Relaxed structures from a DFT study of an O vacancy near the interface of amorphous HfO2 on amorphous In2O3

They can include metastable forms and reference structures, such as a clean host or a free molecule. Learned potentials proposed many of the starting structures, and made any amorphous part.

A periodic cell (Hf80In104O315, charge +2), relaxed in HSE06:
499
Lattice="11 11 0 -11 11 0 0 0 26.2338" pbc="T T T"
O -0.139 9.498 0.013
O -0.12 20.503 0.032
Hf -3.301 8.128 0.219
Hf -5.425 5.489 0.312
O -1.499 7.174 0.287
Hf 7.729 8.129 0.267
O -5.227 9.466 0.304
O 5.783 9.474 0.3
O -1.473 18.194 0.337
O -0.033 4.551 0.392
O -0.016 15.529 0.401
Hf -5.43 16.521 0.361
In 1.781 5.669 0.526
O 3.867 6.458 0.539
O 3.87 17.438 0.487
In -1.187 11.229 0.637
O 1.029 11.844 0.572
O -9.973 11.86 0.59
In 1.786 16.66 0.589
In 9.813 11.235 0.67
O -3.285 11.849 0.748
O 7.712 11.887 0.757
O 2.686 3.679 1
O 2.697 14.665 0.987
O -8.252 9.724 1.111
O 2.714 9.689 1.116
In 0.727 2.91 1.427
In -6.806 8.283 1.353
In 4.24 8.322 1.361
In -5.303 11.352 1.406
In 5.71 11.364 1.409
In 0.742 13.886 1.414
O -4.512 7.126 1.58
O 6.511 7.139 1.635
O -7.24 12.302 1.62
O 3.76 12.282 1.601
O -2.366 9.348 1.668
O 8.644 9.377 1.697
O -1.121 1.981 1.944
In -0.289 8.325 1.883
O -1.116 12.956 1.916
In -0.247 19.319 1.911
In -3.069 13.861 2.046
In 7.907 13.866 2.029
O 1.447 7.168 2.052
O -5.418 15.624 2.129
O 5.537 15.628 2.101
O 1.563 18.245 2.059
In -8.91 11.171 2.464
In 2.091 11.164 2.455
O -4.897 13.029 2.63
O 6.082 13.046 2.642
In -6.797 14.097 2.689
In 4.171 14.084 2.689
O 0.918 4.689 2.897
O 1 15.764 2.893
O -2.72 15.714 3.015
O 0.199 10.152 3.066
O 0.242 21.123 3.071
O -2.817 4.703 3.153
O 1.306 1.944 3.322
O 4.191 7.611 3.344
In -3.517 9.288 3.336
O -5.382 10.238 3.277
O 5.636 10.231 3.251
O 1.336 12.962 3.29
In -4.674 6.055 3.425
O -6.722 7.523 3.365
In 7.482 9.257 3.365
In -4.42 16.934 3.437
In -0.878 5.374 3.593
In -0.845 16.329 3.621
In 2.367 6.467 3.741
O -0.994 7.458 3.717
O -0.927 18.427 3.736
In 2.347 17.446 3.788
In -0.732 12.462 3.945
In -0.753 1.516 3.996
O 3.47 4.549 4.13
O -2.764 13.035 4.111
O 8.22 13.033 4.085
O 3.466 15.542 4.159
O -3.862 7.648 4.433
O 7.211 7.596 4.454
O -8.316 10.579 4.521
O 2.64 10.591 4.515
In 1.586 3.609 4.623
In -4.678 12.004 4.573
In 6.311 11.987 4.582
O -6.665 13.062 4.649
O 4.317 13.054 4.638
In 1.558 14.618 4.654
In -6.771 9.074 4.838
In 4.206 9.104 4.824
O -0.574 14.437 4.775
O -0.601 3.481 4.908
O 7.902 10.494 4.95
In 0.759 9.594 5.031
O -3.127 10.483 4.964
In 0.802 20.596 5.036
O 2.215 8.062 5.237
In -2.905 3.773 5.255
O 2.253 19.043 5.262
O -4.702 5.122 5.371
O -4.602 16.052 5.402
O 1.283 5.602 5.513
In -2.704 14.601 5.531
In -2.111 7.558 5.588
O 1.257 16.594 5.573
In -2.025 18.525 5.621
O -0.29 0.477 5.704
O -1.815 5.543 5.684
O -0.312 11.473 5.701
O -1.775 16.498 5.682
In -6.219 14.771 5.8
In 4.739 14.762 5.807
O 5.087 10.739 6.112
In -7.808 11.915 6.134
In 3.202 11.901 6.121
O -5.922 10.755 6.188
O -4.326 13.432 6.214
O 6.656 13.509 6.182
O 1.811 2.584 6.422
O -0.701 8.896 6.447
O 1.814 13.553 6.421
O -0.625 19.889 6.445
O -6.387 7.979 6.645
O 4.621 7.979 6.604
In 9.009 10.539 6.663
In -2.031 10.573 6.678
In -0.226 4.802 6.825
In 2.61 6.746 6.898
In -0.248 15.953 7.028
In 2.57 17.74 6.987
In 6.009 6.397 7.112
O 4.144 5.267 7.178
In -5.043 6.377 7.161
O -3.447 7.864 7.171
O 7.605 7.917 7.161
O 4.136 16.248 7.225
O 4.205 13.377 7.445
O -1.364 14.112 7.422
In 0.323 12.616 7.536
O -6.8 13.408 7.453
In 0.346 1.565 7.56
O -9.084 10.938 7.623
O 1.86 10.918 7.598
O -1.141 3.131 7.72
In 5.754 9.376 7.848
In -5.338 9.415 7.871
In -5.012 12.409 7.854
In 6.035 12.453 7.857
O 7.415 10.835 8.022
O 1.502 5.027 8.104
O -3.614 10.783 8.093
O 1.556 16.023 8.146
O 1.491 7.708 8.348
O -0.9 11.132 8.403
O 10.154 11.052 8.404
O -0.921 17.423 8.35
In 2.924 3.637 8.519
O -1.237 5.986 8.482
In 0.408 9.428 8.543
In 2.964 14.626 8.539
O -3.691 16.184 8.534
O -3.861 5.21 8.641
O 1.668 18.683 8.579
In 0.382 20.265 8.621
O 4.709 10.952 8.912
O -6.302 11.041 9.037
In -2.862 7.242 9.09
O 5.933 7.644 9.06
In -2.724 18.182 9.059
O -5.069 7.805 9.155
In -2.269 14.475 9.342
O 1.509 2.162 9.37
In -2.007 4.007 9.406
O 1.56 13.144 9.371
In 0.57 6.214 9.499
In 2.712 11.336 9.567
In -8.317 11.37 9.627
O -4.407 13.461 9.556
O -1.398 8.835 9.674
O 6.481 13.322 9.672
In 0.685 17.041 9.748
O -1.441 19.841 9.703
O -0.49 15.264 9.949
In -2.404 10.796 10.043
In 8.658 10.824 9.969
O 4.091 4.317 10.064
In -4.904 15.568 10.102
O 4.008 15.166 10.203
In 6.019 15.352 10.19
O 1.45 9.913 10.372
O -9.585 9.972 10.431
O -0.278 4.536 10.524
O -1.654 1.878 10.602
O -1.751 12.754 10.596
O 6.738 9.962 10.678
In 5.636 11.71 10.792
In -5.441 12.011 10.844
O -4.372 10.181 10.892
In 0.321 2.603 11.105
In 5.767 8.01 11.122
In 0.51 13.94 11.138
O -3.088 7.368 11.186
O 3.625 7.469 11.228
In -5.392 7.99 11.196
O -3.131 18.238 11.171
O -3.101 4.284 11.264
O 3.684 11.899 11.344
O -7.405 12.348 11.336
O -3.162 15.28 11.278
O 3.54 18.413 11.307
O 0.635 7.05 11.371
O 1.637 15.833 11.549
O 0.388 18.157 11.461
O -5.267 5.859 11.692
In -1.241 8.245 11.742
In 3.621 5.476 11.767
O 5.71 5.849 11.76
In -1.394 19.227 11.82
O 2.015 4.11 11.904
In 2.041 8.622 11.88
In 1.94 19.577 11.881
O 9.032 10.274 12.031
In 3.639 16.394 11.961
O -2.066 10.193 12.195
In -2.63 13.609 12.365
In 8.284 13.565 12.406
O 6.737 12.164 12.458
O -4.358 12.426 12.538
In 0.221 5.293 12.6
In -3.35 5.886 12.679
O 0.879 1.383 12.781
O 1.209 12.805 12.781
O -0.753 14.662 12.827
In -3.436 16.811 12.844
O -0.74 3.524 12.966
In 3.263 13.047 12.991
In -8.187 13.386 13.01
In 0.172 16.53 13.022
O 5.903 8.776 13.122
In -4.018 10.411 13.093
O 4.417 14.694 13.12
O -5.198 8.71 13.176
O 0.222 8.952 13.193
O -1.423 6.682 13.253
In 7.263 10.332 13.271
O 0.156 19.985 13.307
O -1.617 17.74 13.419
O -7.92 9.138 13.517
In 10.39 10.89 13.463
O 3.188 8.989 13.578
In -0.878 10.653 13.829
O 3.942 5.062 13.862
O 9.176 12.499 14.039
O -1.707 12.585 13.973
O 7.161 14.439 14.141
O -3.792 14.785 14.174
O 4.014 17.099 14.181
O 1.439 15.151 14.318
O 1.664 3.593 14.438
O 0.921 6.205 14.394
O -7.296 12.17 14.494
Hf 0.212 13.617 14.536
O -4.164 5.995 14.551
O 3.69 11.898 14.648
Hf 0.037 2.547 14.691
O 6.277 6.342 14.659
Hf -6.523 8.139 14.726
Hf 4.782 8.2 14.742
O 8.837 9.457 14.664
In 2.257 10.327 14.826
In -8.716 10.557 14.758
Hf 5.402 15.36 14.789
O 0.764 17.564 14.778
Hf -0.454 7.649 14.917
O -1.958 9.168 14.953
O -3.994 11.316 15.089
O 0.552 11.465 15.076
Hf -5.554 15.402 15.055
O 0.489 0.528 15.222
O 6.881 11.365 15.192
Hf -0.512 19.107 15.157
Hf 2.44 5.299 15.409
Hf 2.418 16.539 15.526
Hf 7.907 13.215 15.626
Hf -2.99 13.263 15.556
O -1.292 14.632 15.604
O -1.374 3.597 15.681
O 1.13 8.656 15.682
O 1.216 19.979 15.729
O -4.877 8.35 15.847
O 3.455 7.063 15.948
O 6.406 8.618 15.862
O 3.591 14.886 15.901
O -7.111 9.852 15.975
O 3.702 3.804 16.083
O 3.946 9.658 16.078
O -1.643 6.454 16.208
Hf 4.977 11.647 16.234
Hf -6.063 11.67 16.16
O -5.001 13.587 16.242
O -1.887 17.513 16.229
O 5.882 13.62 16.26
O 3.3 18.268 16.305
Hf -3.783 6.861 16.404
Hf 8.09 10.078 16.535
O -1.806 11.946 16.521
O 0.969 13.39 16.52
Hf -2.803 10.152 16.612
O 9.138 11.843 16.618
Hf -3.828 17.895 16.599
O 0.831 2.445 16.734
O -5.257 5.394 16.658
O -5.191 16.305 16.84
O -0.982 20.302 16.941
Hf -1.572 15.719 17.249
Hf -1.612 4.695 17.323
O 1.761 5.056 17.293
Hf 2.379 8.457 17.26
O -0.795 9.819 17.305
O -4.772 10.695 17.402
Hf 0.14 11.689 17.431
O 1.749 16.055 17.367
Hf 2.229 19.562 17.393
Hf 0.061 0.763 17.477
O -2.995 3.22 17.51
O -2.904 14.227 17.465
O 6.276 10.745 17.554
O -7.38 12.152 17.575
Hf 2.572 14.11 17.605
Hf 2.588 3.089 17.693
O -2.975 8.38 17.686
O 1.744 10.384 17.681
O 3.738 12.189 17.668
O 7.846 8.367 17.855
O -9.548 10.391 18.016
Hf 6.23 15.03 17.987
O 0.739 7.482 18.092
Hf -4.659 14.919 18.146
O 0.661 18.468 18.097
O -3.324 5.643 18.213
O -3.289 16.591 18.328
O 4.392 14.499 18.527
O -6.527 14.35 18.617
O -0.361 4.462 18.791
O -2.696 10.518 18.838
O -0.374 15.425 18.755
Hf -0.934 8.572 18.878
O 8.526 10.376 18.851
O 1.511 12.6 18.922
Hf -1.028 19.62 18.903
O 1.521 1.67 19.033
O -0.896 12.519 19.048
O -0.919 1.581 19.089
O 3.2 8.986 19.099
Hf -4.509 9.728 19.123
O -7.744 9.062 19.155
Hf 6.608 9.659 19.171
Hf 1.236 5.828 19.335
O 5.847 7.811 19.348
Hf 2.969 11.101 19.328
Hf 1.213 16.801 19.348
O -5.123 7.848 19.351
Hf -8.087 11.157 19.419
O 3.166 6.286 19.534
O 2.162 3.911 19.621
O 2.126 14.851 19.604
O 3.131 17.278 19.561
O -1.963 7.199 19.931
O -6.032 10.814 19.906
O 4.962 10.61 19.983
O -1.965 18.239 19.972
Hf 0.25 13.895 20.11
O 6.15 15.463 20.066
Hf 0.25 2.939 20.163
Hf -3.846 6.408 20.216
O -4.851 15.472 20.153
O -0.518 9.915 20.276
Hf -3.844 17.412 20.283
O -0.491 20.926 20.324
Hf -2.081 11.609 20.429
Hf -6.976 7.667 20.493
Hf 4.026 7.692 20.489
Hf 8.959 11.59 20.478
Hf 4.104 14.632 20.5
O 0.464 7.463 20.567
O -3.807 12.832 20.622
O 7.217 12.775 20.639
Hf -6.896 14.646 20.565
O 0.47 18.453 20.591
O 3.717 12.663 20.743
O -7.355 12.703 20.862
O -3.867 10.234 21.091
O 7.219 10.223 21.087
O 0.298 15.901 21.149
O 0.312 4.922 21.166
O -9.048 10.718 21.24
O 1.958 10.713 21.18
O -2.563 5.122 21.293
O -1.402 13.468 21.344
O -2.547 16.128 21.322
O -1.393 2.467 21.381
O -5.523 6.666 21.481
O 5.471 6.702 21.515
Hf -5.358 11.779 21.59
Hf 5.636 11.753 21.557
Hf 0.852 9.096 21.744
Hf -1.103 6.528 21.834
Hf 7.444 14.487 21.849
Hf 0.858 20.075 21.767
Hf -3.549 14.503 21.88
O 3.211 15.686 21.944
Hf -1.077 17.52 21.864
O 1.108 2.474 22.009
O 3.208 4.723 21.993
O -3.206 7.573 22.023
O 2.764 8.068 22.016
O 1.114 13.445 21.958
O 2.785 19.06 22.03
O 5.376 13.841 22.142
O -3.197 18.56 22.071
O -5.621 13.851 22.193
O -1.704 11.11 22.381
O 9.322 11.114 22.43
O -0.994 8.51 22.64
O -0.984 19.5 22.673
O -6.739 10.916 22.753
O 4.26 10.937 22.757
Hf -8.503 12.073 22.828
Hf 2.481 12.054 22.797
Hf -2.966 9.544 22.887
Hf 8.054 9.546 22.926
Hf 1.326 4.45 23.009
Hf 1.341 15.425 22.976
O 0.694 6.48 23.139
O 0.72 17.461 23.123
O -4.555 4.792 23.176
O -4.556 15.813 23.203
Hf -0.758 1.773 23.319
Hf -0.767 12.754 23.279
Hf -4.563 6.814 23.37
Hf 6.421 6.837 23.412
O -2.786 2.787 23.541
O -4.226 11.325 23.538
O 6.783 11.325 23.541
O -2.773 13.783 23.547
Hf -6.569 15.401 23.648
Hf 4.43 15.383 23.6
O -4.854 8.84 23.658
O 6.146 8.861 23.651
O 1.143 9.029 23.826
O -10.167 11.584 23.835
O 0.824 11.569 23.789
O -7.994 13.826 23.835
O 3.004 13.801 23.793
O -1.717 6.252 23.912
O 4.532 17.432 23.941
O 1.148 20.013 23.856
O -0.23 3.649 23.996
O 4.519 6.447 23.973
Hf 2.589 7.316 23.998
O -0.208 14.616 23.974
O -1.678 17.235 23.956
Hf 2.599 18.288 24.013
O 2.482 5.227 24.51
O 2.505 16.198 24.465
Hf -5.989 10.296 24.567
Hf 5.011 10.312 24.565
Hf -0.548 7.87 24.69
Hf -0.535 18.86 24.728
O -2.433 8.995 24.799
O 8.571 8.987 24.83
O -7.512 8.919 24.938
O 3.492 8.926 24.926
O 3.131 11.447 24.88
O -7.852 11.456 24.881
O -1.63 12.102 25.025
O 9.366 12.127 25.058
Hf -3.56 12.742 25.122
Hf 7.433 12.758 25.113
In -1.596 4.701 25.3
In -1.567 15.643 25.292
O -4.114 6.553 25.383
O -4.122 17.576 25.419
Hf -9.245 10.145 25.545
Hf 1.755 10.121 25.548
O -6.02 14.906 25.539
O 4.982 14.876 25.493
O 1.243 7.335 25.588
O -5.518 12.126 25.608
O 5.483 12.127 25.603
O 1.239 18.274 25.598
In -7.448 13.26 25.897
In 3.55 13.252 25.873
O -3.159 3.602 26.206
O -3.129 14.557 26.197
